Relaxed surfaces of Rb2PdBr6O18 (R-3)

Miller indices refer to the conventional cell with roughly a = 11.2 Å, c = 11.3 Å. A slab's termination, or an adsorbate's site, needn't be the most stable one. Unless it was free, the lattice is the bulk crystal's, which may come from another functional.

A (10-11) slab (6 Br, 18 O, 1 Pd and 2 Rb atoms), relaxed in r2SCAN with the first 9 atoms held:
27
Lattice="7.6284 0 0 -0.9603 7.5677 0 0 0 22.0549" pbc="T T F"
O 1.78 2.21 9.726
O 6.44 5.157 9.717
O 4.877 2.047 10.038
O 0.442 0.288 10.662
Pd 5.708 6.478 11.027
O 4.305 5.1 11.393
O -0.129 3.341 12.017
O 5.936 0.231 12.338
O 2.968 3.179 12.329
O 0.192 4.329 7.727
O 3.792 0.671 8.072
O 0.149 0.972 8.056
Rb 3.651 4.166 8.593
Br 0.109 5.686 8.621
Br 0.252 1.676 9.507
O 4.525 7.039 9.521
O 1.438 5.718 9.576
Br 4.128 0.634 9.656
Br 0.619 4.755 12.399
Br 4.495 3.712 12.548
O -0.737 5.917 12.534
O 2.349 7.238 12.479
Br 3.678 7.27 13.434
Rb 1.097 1.222 13.462
O 4.598 4.416 13.999
O 0.956 4.717 13.983
O 4.555 1.06 14.328

A (10-11) slab (6 Br, 18 O, 1 Pd and 2 Rb atoms), relaxed in r2SCAN with the first 14 atoms held:
27
Lattice="7.6284 0 0 -0.9603 7.5677 0 0 0 22.0549" pbc="T T F"
O 0.192 4.329 6.477
O 3.792 0.671 6.822
O 0.149 0.972 6.806
Rb 3.651 4.166 7.343
Br 0.109 5.686 7.371
Br 0.252 1.676 8.257
O 1.438 5.718 8.326
O 4.525 7.039 8.271
Br 4.128 0.634 8.406
O 1.78 2.21 8.476
O 6.44 5.157 8.467
O 4.877 2.047 8.788
O 0.442 0.288 9.412
Pd 5.708 6.478 9.777
O 4.322 5.09 10.194
O -0.159 3.374 10.907
O 5.884 0.183 11.101
O 3.008 3.122 11.097
O 2.302 7.212 11.126
Br 0.625 4.794 11.167
Br 4.54 3.651 11.295
O -0.721 5.961 11.29
Br 3.596 7.152 12.129
Rb 1.109 1.199 12.243
O 1.049 4.85 12.73
O 4.684 4.299 12.768
O 4.451 0.874 13.113

A (10-11) slab with H2O added as an adsorbate (6 Br, 2 H, 19 O, 1 Pd and 2 Rb atoms), relaxed in r2SCAN with the first 14 atoms held:
30
Lattice="7.6284 0 0 -0.9603 7.5677 0 0 0 22.0549" pbc="T T F"
O 0.192 4.329 6.477
O 3.792 0.671 6.822
O 0.149 0.972 6.806
Rb 3.651 4.166 7.343
Br 0.109 5.686 7.371
Br 0.252 1.676 8.257
O 1.438 5.718 8.326
O 4.525 7.039 8.271
Br 4.128 0.634 8.406
O 1.78 2.21 8.476
O 6.44 5.157 8.467
O 4.877 2.047 8.788
O 0.442 0.288 9.412
Pd 5.708 6.478 9.777
O 4.323 5.088 10.196
O -0.171 3.378 10.825
O 5.887 0.2 11.09
O 2.987 3.14 11.095
Br 0.606 4.776 11.183
O 2.323 7.153 11.2
Br 4.53 3.642 11.274
O -0.727 5.955 11.289
Br 3.639 7.192 12.17
Rb 1.102 1.186 12.301
O 4.7 4.278 12.756
O 0.932 4.766 12.777
O 4.466 0.967 13.082
H 7.173 3.457 13.853
H 6.032 2.454 14.006
O 6.988 2.536 14.079
